Relaxed structures: P4/nmm PaAs2(001) on C2/m Al2O3(100)

2 cells of PaAs2(001) on 2 of Al2O3(100), with [1-10] along [001]; the film is strained by +2.7% and −0.8% in the plane and −0.5% along its normal. The learned potential PET-MAD placed the film on the substrate, for up to three pairs of terminations. DFT then relaxed up to 6 Å on each side of the interface, with the rest of the substrate held and the rest of the film rigid, and the same atoms of each slab alone.

The strained slab of P4/nmm PaAs2(001) alone (16 As and 8 Pa atoms), relaxed in r2SCAN+rVV10:
24
Lattice="0 5.6097 0 -5.8057 0 0 0 0 28" pbc="T T F"
As -4.347 1.422 6.993
As -1.444 4.227 6.993
Pa -1.445 1.422 7.792
Pa -4.347 4.227 7.792
As -5.799 0.02 9.968
As -2.893 0.024 9.969
As -5.796 2.829 9.969
As -2.896 2.825 9.968
Pa -4.347 1.423 12.202
Pa -1.444 4.227 12.202
As -1.443 1.424 12.87
As -4.346 4.229 12.87
As -4.343 1.429 15.13
As -1.44 4.233 15.13
Pa -1.44 1.428 15.796
Pa -4.343 4.233 15.796
As -5.8 0.012 18.049
As -2.898 0.018 18.048
As -5.801 2.823 18.048
As -2.897 2.817 18.049
Pa -4.349 1.426 20.257
Pa -1.446 4.231 20.257
As -1.447 1.427 21.001
As -4.349 4.232 21.001
